Relaxed structures from a DFT study of Sr in place of Al at the 180° domain wall on (11-20) in wurtzite AlN

They can include metastable forms and reference structures, such as a clean host or a free molecule. Learned potentials proposed many of the starting structures, and made any amorphous part.

The defect with the wall at one place (Al119N120Sr, charge -1), relaxed in r2SCAN+rVV10:
240
Lattice="9.9454 0 0 0 10.7515 0 -0.0003 2.6871 23.3518" pbc="T T T"
N 2.799 2.968 0.827
Al 4.713 2.979 0.829
N 7.767 2.972 0.832
Al 9.681 2.982 0.843
N 0.313 4.742 0.824
Al 2.227 4.73 0.824
N 5.282 4.743 0.821
Al 7.195 4.732 0.826
N 2.799 8.343 0.823
N 7.769 8.346 0.824
Al 4.712 8.355 0.824
Al 9.683 8.357 0.829
N 0.314 10.116 0.831
Al 2.227 10.105 0.828
N 5.283 10.117 0.824
Al 7.197 10.107 0.826
Al 4.698 0.273 2.346
Al 9.671 0.274 2.348
Al 2.212 2.06 2.348
Al 7.183 2.061 2.35
Al 4.698 5.65 2.343
N 2.809 5.652 2.348
N 7.78 5.654 2.349
Al 9.67 5.652 2.341
Al 2.212 7.436 2.344
Al 7.184 7.438 2.345
N 2.809 0.276 2.352
N 7.781 0.277 2.352
N 0.323 2.057 2.359
N 5.294 2.058 2.354
N 0.322 7.434 2.351
N 5.294 7.434 2.35
N 2.804 2.959 3.898
Al 4.7 2.96 3.9
N 7.776 2.96 3.899
Al 9.673 2.961 3.9
Al 2.214 4.75 3.893
N 0.317 4.751 3.887
N 5.291 4.751 3.893
Al 7.186 4.75 3.895
N 2.804 8.335 3.896
Al 4.7 8.336 3.897
N 7.776 8.336 3.895
Al 9.673 8.337 3.896
N 0.317 10.127 3.897
Al 2.214 10.125 3.898
N 5.29 10.127 3.897
Al 7.187 10.126 3.898
N 0.322 2.056 5.44
Al 2.211 2.059 5.45
N 5.295 2.057 5.444
Al 4.699 5.65 5.445
N 2.812 5.653 5.434
N 7.781 5.654 5.437
Al 9.671 5.651 5.436
N 0.322 7.434 5.439
Al 2.212 7.436 5.449
N 5.295 7.435 5.442
Al 7.184 7.438 5.448
N 2.809 11.027 5.442
N 7.78 11.029 5.443
Al 9.671 11.025 5.449
Al 7.184 2.062 5.451
Al 4.698 11.024 5.451
N 0.324 4.737 6.938
N 2.8 2.963 6.97
Al 4.713 2.976 6.972
N 7.769 2.972 6.97
Al 9.684 2.98 6.963
Al 2.236 4.726 6.958
N 5.279 4.74 6.963
Al 7.194 4.733 6.964
N 2.799 8.343 6.97
N 7.769 8.347 6.967
Al 4.712 8.355 6.971
Al 9.682 8.358 6.964
N 0.314 10.116 6.963
Al 2.227 10.104 6.969
N 5.283 10.118 6.972
Al 7.197 10.108 6.971
Al 2.898 2.039 8.611
Al 7.873 2.044 8.609
N 9.787 2.045 8.58
N 4.813 2.052 8.601
Al 0.418 5.674 8.559
N 2.332 5.657 8.584
Al 5.381 5.666 8.602
N 7.291 5.659 8.585
Al 2.9 7.418 8.61
N 4.813 7.431 8.599
Al 7.869 7.418 8.605
N 9.785 7.43 8.586
Al 0.411 11.036 8.602
N 2.328 11.027 8.6
Al 5.386 11.042 8.613
N 7.299 11.033 8.598
N 9.774 4.746 10.031
Al 0.416 2.963 10.108
N 2.309 2.962 10.125
Al 5.396 2.963 10.133
N 7.287 2.966 10.128
Al 2.903 4.748 10.123
N 4.789 4.745 10.114
Al 7.891 4.753 10.116
Al 0.422 8.324 10.125
N 2.311 8.332 10.131
Al 5.396 8.333 10.134
N 7.286 8.338 10.122
Al 2.913 10.116 10.129
N 4.8 10.117 10.128
Al 7.881 10.12 10.129
N 9.771 10.102 10.109
N 9.779 2.009 11.615
Al 0.398 5.612 11.609
N 7.265 5.669 11.635
Al 0.429 11.013 11.647
Al 2.899 2.06 11.683
N 4.792 2.056 11.671
Al 7.888 2.054 11.68
N 2.315 5.635 11.684
Al 5.397 5.656 11.658
Al 2.888 7.433 11.699
N 4.784 7.443 11.681
Al 7.881 7.439 11.685
N 9.785 7.436 11.685
N 2.324 11.015 11.674
Al 5.388 11.022 11.684
N 7.28 11.019 11.67
N 9.624 4.561 12.898
Al 0.394 2.913 13.168
Al 5.396 2.924 13.235
N 7.266 2.903 13.237
N 2.312 2.964 13.233
Al 3.004 4.736 13.218
N 4.892 4.721 13.19
Al 7.818 4.716 13.18
Al 0.397 8.409 13.239
Al 5.398 8.357 13.22
N 7.267 8.358 13.197
Al 2.896 10.133 13.244
N 4.791 10.142 13.237
Al 7.884 10.135 13.232
N 9.778 10.2 13.201
N 2.314 8.334 13.252
Al 2.883 2.071 14.799
N 4.782 2.06 14.799
Al 7.879 2.058 14.799
N 9.781 2.088 14.799
Sr 0.41 5.628 14.8
N 2.762 5.643 14.799
Al 5.341 5.644 14.799
N 7.328 5.641 14.799
Al 3.003 7.464 14.799
N 4.891 7.498 14.799
Al 7.82 7.504 14.799
N 9.63 7.811 14.799
Al 0.405 11.037 14.799
N 2.305 11.024 14.799
Al 5.388 11.021 14.799
N 7.29 11.009 14.799
N 2.314 8.334 16.346
Al 0.394 2.912 16.43
Al 5.396 2.924 16.362
N 7.265 2.902 16.361
N 2.312 2.963 16.365
Al 3.004 4.735 16.378
N 4.892 4.721 16.408
Al 7.817 4.715 16.417
Al 0.397 8.41 16.358
Al 5.398 8.357 16.377
N 7.267 8.357 16.401
Al 2.896 10.132 16.353
N 4.791 10.142 16.361
Al 7.884 10.135 16.365
N 9.778 10.2 16.397
N 9.623 4.56 16.701
Al 2.898 2.061 17.917
N 2.315 5.635 17.911
Al 5.396 5.655 17.942
Al 2.887 7.434 17.9
N 4.783 7.442 17.916
Al 7.881 7.439 17.914
N 9.785 7.435 17.911
N 2.323 11.015 17.923
Al 5.387 11.021 17.916
N 7.279 11.019 17.927
N 4.791 12.806 17.927
Al 7.887 12.805 17.92
Al 0.398 5.611 17.989
N 7.265 5.669 17.963
Al 0.428 11.012 17.953
N 9.778 12.759 17.983
Al 0.412 2.961 19.485
N 2.313 2.958 19.475
Al 5.392 2.962 19.46
N 7.29 2.962 19.472
Al 2.899 4.749 19.469
N 4.793 4.749 19.487
Al 7.889 4.754 19.477
Al 0.418 8.321 19.468
N 2.315 8.327 19.469
Al 5.392 8.33 19.459
N 7.29 8.332 19.479
Al 2.91 10.117 19.463
N 4.804 10.12 19.473
Al 7.878 10.121 19.464
N 9.776 10.105 19.492
N 9.781 4.751 19.568
Al 5.397 5.647 21.026
N 2.32 5.653 21.032
N 7.283 5.651 21.036
Al 2.913 7.435 21.017
N 4.801 7.433 21.019
Al 7.882 7.433 21.022
N 9.773 7.432 21.032
Al 0.424 11.02 21.026
N 2.315 11.023 21.017
Al 5.398 11.024 21.016
N 7.287 11.027 21.02
Al 2.911 12.81 21.017
N 4.801 12.808 21.018
Al 7.884 12.812 21.019
N 9.772 12.802 21.038
Al 0.431 5.653 21.069
Al 0.412 2.977 22.548
N 2.328 2.965 22.55
Al 5.386 2.977 22.537
N 7.299 2.968 22.55
Al 2.903 4.726 22.544
Al 7.873 4.73 22.548
N 2.328 8.344 22.547
Al 0.413 8.358 22.542
Al 5.386 8.355 22.536
Al 2.9 10.105 22.537
N 4.814 10.118 22.547
Al 7.872 10.107 22.538
N 4.814 4.738 22.555
N 9.788 4.737 22.582
N 7.299 8.346 22.55
N 9.786 10.117 22.556

The defect with the wall at one place (Al119N120Sr, charge -1), relaxed in r2SCAN+rVV10:
240
Lattice="9.9454 0 0 0 10.7515 0 -0.0003 2.6871 23.3518" pbc="T T T"
N 2.801 2.97 0.804
Al 4.714 2.979 0.819
N 7.773 2.963 0.805
Al 9.689 2.973 0.808
N 0.314 4.733 0.786
Al 2.227 4.732 0.815
N 5.287 4.74 0.807
Al 7.202 4.728 0.817
N 2.81 8.348 0.791
N 7.768 8.345 0.789
Al 4.719 8.355 0.808
Al 9.682 8.362 0.765
N 0.315 10.119 0.792
Al 2.231 10.106 0.811
N 5.287 10.119 0.805
Al 7.2 10.106 0.816
N 0.326 7.434 2.237
N 2.814 0.275 2.328
Al 4.704 0.27 2.34
N 7.789 0.269 2.337
N 0.329 2.038 2.314
Al 2.219 2.058 2.335
N 5.3 2.054 2.334
Al 7.187 2.053 2.335
N 2.813 5.655 2.334
Al 4.704 5.652 2.338
N 7.791 5.65 2.331
Al 9.684 5.651 2.314
Al 2.209 7.441 2.321
N 5.311 7.433 2.32
Al 7.198 7.436 2.329
Al 9.678 11.012 2.331
N 0.321 4.697 3.82
Al 9.702 8.3 3.815
N 2.835 8.357 3.841
N 2.82 2.956 3.876
Al 4.712 2.959 3.89
N 7.776 2.952 3.88
Al 9.671 2.95 3.853
Al 2.212 4.742 3.886
N 5.308 4.745 3.877
Al 7.201 4.749 3.889
Al 4.703 8.345 3.864
N 7.785 8.323 3.89
N 0.315 10.124 3.891
Al 2.218 10.128 3.891
N 5.316 10.131 3.887
Al 7.213 10.121 3.905
N 0.476 7.249 5.104
N 0.322 2.137 5.407
Al 2.216 2.072 5.438
N 5.309 2.079 5.443
Al 7.204 2.07 5.45
N 2.834 5.592 5.443
Al 4.704 5.612 5.441
Al 9.706 5.601 5.374
N 7.788 5.652 5.439
Al 2.283 7.404 5.386
N 5.208 7.41 5.396
Al 7.096 7.425 5.424
N 2.833 11.046 5.403
Al 4.702 11.045 5.426
Al 9.703 11.098 5.444
N 7.786 11.023 5.458
N 2.809 2.946 7.005
Al 4.712 2.958 7.005
N 7.795 2.961 7.005
Al 9.695 2.974 7.005
Al 2.221 4.746 7.005
N 5.318 4.748 7.005
N 0.318 4.776 7.005
Al 7.217 4.76 7.005
N 2.772 8.33 7.005
Al 4.757 8.333 7.005
N 7.338 8.331 7.004
Sr 9.689 8.317 7.005
Al 2.28 10.193 7.005
N 5.208 10.186 7.005
Al 7.097 10.152 7.005
N 0.47 10.5 7.005
N 0.322 2.138 8.603
Al 2.216 2.072 8.571
N 5.309 2.079 8.567
Al 7.204 2.069 8.559
N 2.834 5.591 8.567
Al 4.704 5.612 8.568
Al 9.706 5.601 8.635
N 7.788 5.652 8.571
Al 2.283 7.403 8.623
N 5.208 7.41 8.614
Al 7.095 7.424 8.584
N 2.833 11.046 8.607
Al 4.702 11.046 8.583
N 7.786 11.023 8.551
Al 9.703 11.098 8.564
N 0.477 7.249 8.906
N 2.821 2.956 10.133
Al 4.713 2.958 10.122
N 7.776 2.952 10.129
Al 2.213 4.742 10.126
N 5.309 4.744 10.133
Al 7.202 4.75 10.122
Al 4.703 8.344 10.148
N 7.785 8.324 10.117
N 0.315 10.123 10.117
Al 2.219 10.128 10.12
N 5.316 10.13 10.121
Al 7.213 10.122 10.106
Al 9.672 2.949 10.159
N 0.322 4.696 10.188
Al 9.702 8.299 10.195
N 2.835 8.358 10.168
N 0.324 2.042 11.698
Al 2.222 2.058 11.67
N 5.296 2.058 11.678
Al 7.19 2.054 11.669
N 7.787 5.646 11.681
Al 9.687 5.649 11.69
N 2.809 5.65 11.678
Al 4.708 5.65 11.666
Al 2.211 7.442 11.683
N 5.306 7.438 11.692
Al 7.2 7.438 11.674
N 2.81 11.021 11.684
Al 4.707 11.018 11.665
N 7.785 11.016 11.675
Al 9.681 11.009 11.674
N 0.319 7.44 11.773
N 2.813 2.964 13.226
Al 4.701 2.961 13.221
N 7.785 2.96 13.223
Al 9.676 2.957 13.231
N 0.328 4.739 13.244
Al 2.216 4.749 13.225
N 5.298 4.745 13.224
Al 7.189 4.747 13.223
N 2.817 8.339 13.242
Al 4.703 8.335 13.232
N 7.78 8.341 13.237
N 0.327 10.121 13.238
Al 2.218 10.121 13.228
N 5.298 10.122 13.224
Al 7.187 10.124 13.223
Al 9.668 8.342 13.274
Al 2.228 2.044 14.744
Al 7.2 2.042 14.743
Al 4.714 5.666 14.743
Al 7.197 7.415 14.75
Al 4.714 11.044 14.742
Al 9.687 11.046 14.748
N 0.313 2.054 14.762
N 5.286 2.054 14.752
N 2.8 5.656 14.756
N 7.771 5.653 14.755
Al 9.688 5.665 14.754
N 0.311 7.426 14.788
Al 2.226 7.418 14.754
N 5.286 7.427 14.761
N 2.801 11.034 14.756
N 7.772 11.032 14.753
Al 0.417 2.981 16.386
N 2.331 2.97 16.381
Al 5.388 2.979 16.382
N 7.301 2.967 16.38
Al 2.903 4.731 16.384
N 4.817 4.741 16.381
Al 7.873 4.729 16.385
N 9.786 4.739 16.388
N 2.333 8.347 16.39
N 7.301 8.343 16.385
Al 0.419 8.357 16.4
Al 5.387 8.355 16.387
Al 2.905 10.108 16.383
N 4.818 10.118 16.379
Al 7.873 10.105 16.382
N 9.787 10.118 16.382
Al 2.916 2.062 17.902
Al 7.888 2.06 17.902
Al 0.429 5.65 17.905
Al 5.402 5.649 17.904
N 2.32 5.653 17.909
N 7.291 5.651 17.91
Al 2.917 7.437 17.907
N 4.806 7.433 17.912
Al 7.888 7.436 17.905
N 9.777 7.433 17.917
Al 0.43 11.027 17.899
N 2.32 11.03 17.907
Al 5.402 11.025 17.901
N 7.291 11.028 17.906
N 4.806 12.81 17.908
N 9.778 12.81 17.909
N 9.783 10.127 19.445
Al 0.427 2.961 19.454
N 2.324 2.96 19.453
Al 5.4 2.96 19.455
N 7.296 2.959 19.453
Al 7.886 4.749 19.456
Al 2.913 4.75 19.456
N 4.81 4.75 19.455
N 9.783 4.751 19.455
Al 0.427 8.336 19.458
N 2.324 8.335 19.457
Al 5.4 8.336 19.457
N 7.296 8.335 19.456
Al 2.913 10.126 19.452
N 4.809 10.126 19.451
Al 7.886 10.125 19.451
Al 0.429 5.649 21.006
Al 5.402 5.648 21.009
N 2.32 5.653 21.001
N 7.291 5.65 21
Al 2.916 7.437 21.009
N 4.805 7.432 21.001
Al 7.888 7.434 21.008
N 9.778 7.432 20.997
Al 0.429 11.026 20.993
N 2.32 11.029 20.995
Al 5.401 11.025 21.002
N 7.288 11.029 20.992
Al 2.916 12.813 21.006
N 4.805 12.81 21
Al 7.888 12.812 21.007
N 9.778 12.81 20.997
Al 0.418 2.982 22.522
N 2.331 2.971 22.524
Al 5.387 2.979 22.529
N 7.301 2.966 22.528
Al 2.903 4.732 22.529
N 4.817 4.742 22.53
Al 7.873 4.728 22.527
N 9.785 4.74 22.521
N 2.331 8.347 22.527
N 7.3 8.338 22.528
Al 0.416 8.356 22.521
Al 5.387 8.352 22.529
Al 2.906 10.108 22.522
N 4.821 10.115 22.521
Al 7.864 10.102 22.516
N 9.776 10.113 22.495

The defect with the wall at one place (Al119N120Sr, charge -1), relaxed in r2SCAN+rVV10:
240
Lattice="9.9454 0 0 0 10.7515 0 -0.0003 2.6871 23.3518" pbc="T T T"
N 2.797 2.968 0.813
Al 4.711 2.979 0.821
N 7.769 2.969 0.813
Al 9.683 2.981 0.819
N 0.311 4.741 0.815
Al 2.225 4.73 0.821
N 5.283 4.742 0.815
Al 7.196 4.731 0.822
N 2.797 8.344 0.816
N 7.768 8.344 0.818
Al 4.711 8.355 0.822
Al 9.682 8.356 0.824
N 0.311 10.116 0.805
Al 2.225 10.105 0.816
N 5.282 10.117 0.81
Al 7.195 10.106 0.817
N 2.809 0.276 2.335
Al 4.698 0.273 2.335
N 7.78 0.278 2.335
Al 9.669 0.275 2.324
N 0.322 2.059 2.337
Al 2.212 2.06 2.338
N 5.294 2.058 2.342
Al 7.183 2.062 2.339
Al 4.698 5.648 2.342
Al 9.67 5.649 2.339
N 2.808 5.651 2.341
N 7.78 5.652 2.343
N 0.322 7.431 2.339
Al 2.212 7.435 2.34
N 5.294 7.432 2.343
Al 7.183 7.436 2.342
N 2.805 2.959 3.886
Al 4.702 2.96 3.895
N 7.775 2.96 3.886
Al 9.672 2.962 3.887
Al 2.213 4.749 3.891
N 0.317 4.751 3.883
N 5.291 4.75 3.889
Al 7.188 4.751 3.895
N 2.804 8.332 3.888
Al 4.701 8.333 3.895
N 7.776 8.334 3.888
Al 9.674 8.334 3.888
N 0.318 10.123 3.857
Al 2.214 10.123 3.884
N 5.292 10.124 3.878
Al 7.187 10.124 3.884
N 0.322 2.055 5.421
Al 2.211 2.055 5.439
N 5.296 2.059 5.439
Al 7.187 2.063 5.446
N 2.812 5.649 5.431
Al 4.701 5.646 5.447
Al 9.672 5.646 5.444
N 7.78 5.651 5.44
N 0.319 7.429 5.426
Al 2.208 7.433 5.444
N 5.298 7.43 5.437
N 2.819 11.029 5.418
Al 4.702 11.024 5.432
N 7.78 11.029 5.42
Al 9.671 11.025 5.402
Al 7.189 7.439 5.45
N 0.328 4.72 6.942
N 0.347 10.116 6.873
Al 2.243 10.104 6.949
N 5.272 10.113 6.947
N 2.788 2.953 6.965
Al 4.698 2.969 6.973
N 7.78 2.969 6.96
Al 9.692 2.966 6.961
Al 2.238 4.719 6.957
N 5.276 4.731 6.967
Al 7.194 4.725 6.97
N 2.799 8.335 6.962
Al 4.711 8.349 6.967
N 7.77 8.356 6.966
Al 9.687 8.367 6.958
Al 7.191 10.116 6.955
N 9.793 7.368 8.53
Al 0.383 11.008 8.519
Al 2.87 2.035 8.619
Al 7.877 2.05 8.609
N 4.781 2.057 8.608
N 9.799 2.053 8.603
Al 0.426 5.648 8.569
N 2.339 5.64 8.588
Al 5.377 5.662 8.607
N 7.285 5.654 8.592
Al 2.892 7.412 8.604
N 4.8 7.419 8.592
Al 7.885 7.409 8.599
N 2.321 11.012 8.599
Al 5.381 11.055 8.581
N 7.26 11.067 8.559
N 9.611 9.926 9.766
Al 0.402 3.032 10.135
Al 5.401 2.981 10.115
N 7.265 2.988 10.096
Al 2.902 4.751 10.138
N 4.79 4.76 10.138
Al 7.888 4.758 10.127
N 9.775 4.816 10.101
Al 0.399 8.289 10.053
N 2.308 8.342 10.128
Al 5.4 8.301 10.128
N 7.263 8.282 10.132
Al 3.005 10.108 10.109
N 4.885 10.091 10.087
Al 7.816 10.089 10.065
N 2.309 2.96 10.151
Al 3.002 2.085 11.697
N 4.891 2.12 11.696
Al 7.822 2.126 11.697
N 9.633 2.428 11.695
N 2.306 5.648 11.693
Al 5.389 5.646 11.697
N 7.292 5.635 11.695
Al 0.405 5.662 11.696
Al 2.883 7.446 11.695
N 4.782 7.435 11.694
Al 7.88 7.435 11.695
N 9.783 7.467 11.691
Sr 0.402 10.991 11.677
N 2.755 11.017 11.692
Al 5.343 11.019 11.696
N 7.33 11.015 11.691
N 2.315 2.958 13.242
Al 2.896 4.756 13.249
Al 0.398 3.031 13.254
Al 5.397 2.98 13.273
N 7.267 2.982 13.296
N 4.792 4.766 13.258
Al 7.884 4.759 13.261
N 9.778 4.823 13.292
Al 0.394 8.289 13.324
N 2.312 8.339 13.261
Al 5.396 8.3 13.258
N 7.266 8.279 13.256
Al 3.001 10.112 13.272
N 4.89 10.097 13.303
Al 7.818 10.091 13.311
N 9.626 9.939 13.591
Al 2.887 2.058 14.796
N 4.783 2.066 14.812
Al 7.881 2.063 14.81
N 9.784 2.06 14.808
Al 0.428 5.636 14.847
N 2.323 5.639 14.819
Al 5.387 5.645 14.812
N 7.279 5.643 14.823
Al 2.898 7.436 14.812
N 4.791 7.431 14.823
Al 7.886 7.429 14.815
N 2.315 11.011 14.807
Al 5.396 11.031 14.837
N 9.777 7.384 14.877
Al 0.399 10.988 14.882
N 7.264 11.044 14.857
Al 0.417 2.945 16.365
N 2.314 2.953 16.364
Al 5.391 2.954 16.357
N 7.289 2.957 16.374
Al 2.909 4.743 16.361
N 4.803 4.744 16.368
Al 7.877 4.745 16.362
N 9.775 4.729 16.387
Al 0.411 8.336 16.381
N 2.312 8.334 16.37
Al 5.391 8.337 16.358
N 7.289 8.338 16.367
Al 2.898 10.126 16.366
N 4.792 10.124 16.382
Al 7.888 10.13 16.373
N 9.779 10.126 16.46
Al 2.908 2.062 17.91
N 4.804 2.061 17.917
Al 0.419 5.641 17.919
N 2.318 5.644 17.915
Al 5.394 5.645 17.909
N 7.29 5.647 17.918
Al 2.906 7.437 17.91
N 4.804 7.436 17.916
Al 7.879 7.438 17.912
N 9.775 7.43 17.935
N 2.322 11.025 17.929
Al 5.391 11.02 17.919
N 7.285 11.022 17.932
Al 7.878 12.811 17.915
N 9.776 12.812 17.929
Al 0.426 11.026 17.959
Al 0.422 2.961 19.463
N 2.32 2.959 19.465
Al 5.396 2.959 19.458
N 7.291 2.959 19.469
Al 2.909 4.75 19.459
N 4.806 4.75 19.465
Al 7.881 4.75 19.46
N 9.778 4.749 19.474
Al 0.421 8.334 19.469
N 2.319 8.333 19.468
Al 5.395 8.333 19.459
N 7.291 8.333 19.469
Al 2.911 10.124 19.466
N 4.806 10.123 19.474
Al 7.881 10.125 19.468
N 9.777 10.123 19.499
Al 0.426 5.649 21.017
Al 5.399 5.649 21.013
N 2.316 5.651 21.011
N 7.288 5.651 21.012
Al 2.913 7.435 21.014
N 4.802 7.432 21.012
Al 7.885 7.435 21.015
N 9.774 7.431 21.02
Al 0.427 11.025 21.031
N 2.317 11.027 21.018
Al 5.399 11.024 21.018
N 7.287 11.028 21.02
Al 2.913 12.812 21.012
N 4.802 12.809 21.01
Al 7.885 12.811 21.015
N 9.775 12.809 21.014
Al 0.414 2.981 22.53
N 2.328 2.969 22.537
Al 5.385 2.979 22.53
N 7.299 2.968 22.538
Al 2.9 4.73 22.532
N 4.814 4.742 22.539
Al 7.871 4.73 22.533
N 9.785 4.741 22.541
N 2.328 8.343 22.54
N 7.299 8.343 22.541
Al 0.413 8.354 22.537
Al 5.385 8.354 22.534
Al 2.901 10.104 22.536
N 4.814 10.116 22.543
Al 7.871 10.105 22.538
N 9.785 10.115 22.55

The defect with the wall at one place (Al119N120Sr, charge -1), relaxed in r2SCAN+rVV10:
240
Lattice="9.9454 0 0 0 10.7515 0 -0.0003 2.6871 23.3518" pbc="T T T"
N 2.793 2.968 0.813
Al 4.707 2.981 0.819
N 7.764 2.97 0.811
Al 9.679 2.981 0.82
N 0.307 4.742 0.815
Al 2.221 4.729 0.822
N 5.278 4.742 0.814
Al 7.192 4.731 0.82
N 2.793 8.343 0.816
N 7.764 8.345 0.816
Al 4.707 8.355 0.821
Al 9.678 8.356 0.824
N 0.307 10.117 0.806
Al 2.221 10.105 0.818
N 5.277 10.118 0.808
Al 7.191 10.106 0.814
N 2.803 0.277 2.337
Al 4.691 0.275 2.331
N 7.774 0.278 2.33
Al 9.664 0.275 2.325
N 0.315 2.059 2.339
Al 2.205 2.06 2.339
N 5.288 2.059 2.34
Al 7.178 2.062 2.335
Al 4.692 5.65 2.339
N 2.803 5.651 2.343
N 7.775 5.652 2.34
Al 9.665 5.65 2.338
N 0.316 7.433 2.341
Al 2.205 7.435 2.34
N 5.289 7.433 2.341
Al 7.178 7.436 2.339
N 2.796 2.959 3.888
Al 4.693 2.96 3.892
N 7.768 2.962 3.881
Al 9.665 2.963 3.89
N 0.311 4.751 3.882
Al 2.208 4.75 3.895
N 5.283 4.751 3.886
Al 7.18 4.752 3.892
N 2.798 8.333 3.887
Al 4.695 8.334 3.893
N 7.77 8.337 3.885
Al 9.668 8.335 3.892
N 0.313 10.123 3.86
Al 2.208 10.125 3.889
N 5.282 10.125 3.874
Al 7.178 10.126 3.879
N 0.308 2.062 5.427
Al 2.203 2.059 5.44
N 5.281 2.064 5.435
Al 7.179 2.064 5.434
N 2.796 5.645 5.44
Al 4.694 5.648 5.44
N 7.771 5.65 5.432
Al 9.669 5.646 5.435
N 0.307 7.438 5.431
Al 2.203 7.438 5.441
N 5.289 7.436 5.432
Al 7.187 7.441 5.441
N 2.798 11.024 5.428
Al 4.689 11.024 5.423
N 7.769 11.026 5.411
Al 9.667 11.024 5.4
N 0.324 10.132 6.915
N 5.282 10.117 6.95
N 2.788 2.95 6.991
Al 9.666 2.947 6.997
Al 4.676 2.962 6.991
N 7.776 2.97 6.969
N 0.316 4.726 6.966
Al 2.203 4.738 6.997
N 5.286 4.742 6.98
Al 7.177 4.749 6.987
N 2.808 8.339 6.977
Al 4.692 8.336 6.987
N 7.777 8.344 6.988
Al 9.674 8.35 7.003
Al 2.211 10.127 6.996
Al 7.163 10.127 6.963
Al 9.606 11.019 8.428
N 0.297 2.037 8.534
Al 2.22 2.018 8.538
N 5.255 2.079 8.516
Al 7.168 2.075 8.502
N 2.803 5.636 8.515
Al 4.708 5.658 8.516
N 7.765 5.654 8.501
Al 9.681 5.667 8.476
N 0.357 7.38 8.457
Al 2.248 7.405 8.506
N 5.269 7.421 8.504
Al 7.188 7.411 8.514
N 2.831 11.015 8.52
Al 4.757 11.047 8.492
N 7.681 11.068 8.465
N 9.623 9.889 9.819
N 7.277 3.004 10.116
N 9.807 4.825 10.117
Al 0.396 8.284 10.097
N 2.338 8.337 10.148
Al 3.026 10.074 10.148
N 4.934 10.098 10.096
Al 7.799 10.066 10.09
N 2.328 2.958 10.165
Al 5.393 3.013 10.15
Al 0.396 3.056 10.153
Al 2.889 4.733 10.167
Al 7.893 4.746 10.159
N 4.802 4.765 10.163
Al 5.388 8.313 10.164
N 7.266 8.279 10.166
Al 3.01 2.076 11.69
N 4.892 2.115 11.698
Al 7.83 2.128 11.689
N 9.634 2.436 11.697
N 2.31 5.646 11.702
Al 5.401 5.649 11.698
N 7.297 5.638 11.7
Al 0.418 5.659 11.701
Al 2.894 7.437 11.697
N 4.784 7.43 11.704
Al 7.892 7.431 11.698
N 9.788 7.452 11.705
Sr 0.412 11.009 11.662
N 2.756 11.01 11.695
Al 5.368 11.023 11.692
N 7.336 11.022 11.692
N 2.322 2.953 13.241
Al 0.406 3.03 13.257
Al 5.403 2.979 13.276
N 7.272 2.979 13.295
Al 2.905 4.751 13.254
N 4.799 4.765 13.26
Al 7.891 4.756 13.265
N 9.785 4.82 13.297
Al 0.404 8.29 13.327
N 2.32 8.334 13.264
Al 5.404 8.301 13.264
N 7.274 8.28 13.259
Al 3.006 10.108 13.276
N 4.897 10.098 13.3
Al 7.831 10.091 13.31
N 9.639 9.942 13.58
Al 2.893 2.055 14.797
N 4.789 2.063 14.813
Al 7.886 2.062 14.809
N 9.79 2.058 14.808
Al 0.433 5.636 14.85
N 2.329 5.637 14.821
Al 5.393 5.644 14.814
N 7.285 5.642 14.825
Al 2.904 7.434 14.814
N 4.798 7.43 14.825
Al 7.892 7.429 14.817
N 2.322 11.009 14.809
Al 5.402 11.029 14.836
N 9.783 7.385 14.878
Al 0.405 10.987 14.878
N 7.272 11.042 14.855
Al 0.421 2.944 16.365
N 2.318 2.951 16.364
Al 5.395 2.952 16.358
N 7.293 2.956 16.373
Al 2.913 4.741 16.363
N 4.807 4.743 16.37
Al 7.881 4.744 16.363
N 9.778 4.728 16.388
Al 0.416 8.336 16.383
N 2.317 8.332 16.372
Al 5.396 8.336 16.36
N 7.294 8.337 16.368
Al 2.903 10.124 16.367
N 4.797 10.123 16.381
Al 7.892 10.129 16.373
N 9.783 10.125 16.457
Al 2.911 2.061 17.91
Al 0.421 5.64 17.92
N 2.32 5.643 17.916
Al 5.396 5.644 17.91
N 7.292 5.646 17.918
Al 2.908 7.436 17.912
N 4.806 7.435 17.917
Al 7.882 7.438 17.913
N 9.778 7.429 17.936
N 2.324 11.024 17.929
Al 5.394 11.019 17.919
N 7.288 11.022 17.931
N 4.806 12.812 17.916
Al 7.88 12.81 17.915
N 9.778 12.811 17.929
Al 0.428 11.025 17.958
Al 0.423 2.961 19.464
N 2.32 2.959 19.466
Al 5.396 2.958 19.457
N 7.292 2.959 19.468
Al 2.91 4.749 19.459
N 4.806 4.749 19.466
Al 7.882 4.749 19.46
N 9.778 4.748 19.475
Al 0.422 8.333 19.47
N 2.32 8.333 19.468
Al 5.396 8.333 19.46
N 7.292 8.333 19.469
Al 2.912 10.123 19.466
N 4.806 10.123 19.473
Al 7.882 10.124 19.468
N 9.778 10.122 19.498
Al 0.425 5.649 21.018
Al 5.398 5.649 21.013
N 2.315 5.65 21.012
N 7.287 5.651 21.012
Al 2.912 7.434 21.015
N 4.801 7.432 21.012
Al 7.884 7.434 21.015
N 9.773 7.431 21.02
Al 0.426 11.025 21.031
N 2.316 11.027 21.017
Al 5.398 11.024 21.017
N 7.286 11.027 21.018
Al 2.912 12.811 21.013
N 4.801 12.809 21.009
Al 7.884 12.811 21.014
N 9.774 12.809 21.015
Al 0.412 2.981 22.531
N 2.326 2.968 22.538
Al 5.382 2.98 22.529
N 7.296 2.968 22.537
Al 2.897 4.729 22.533
N 4.811 4.742 22.538
Al 7.869 4.729 22.532
N 9.784 4.741 22.541
N 2.325 8.342 22.541
N 7.296 8.343 22.54
Al 0.41 8.354 22.537
Al 5.383 8.355 22.533
Al 2.898 10.104 22.536
N 4.811 10.116 22.542
Al 7.869 10.104 22.537
N 9.784 10.115 22.55
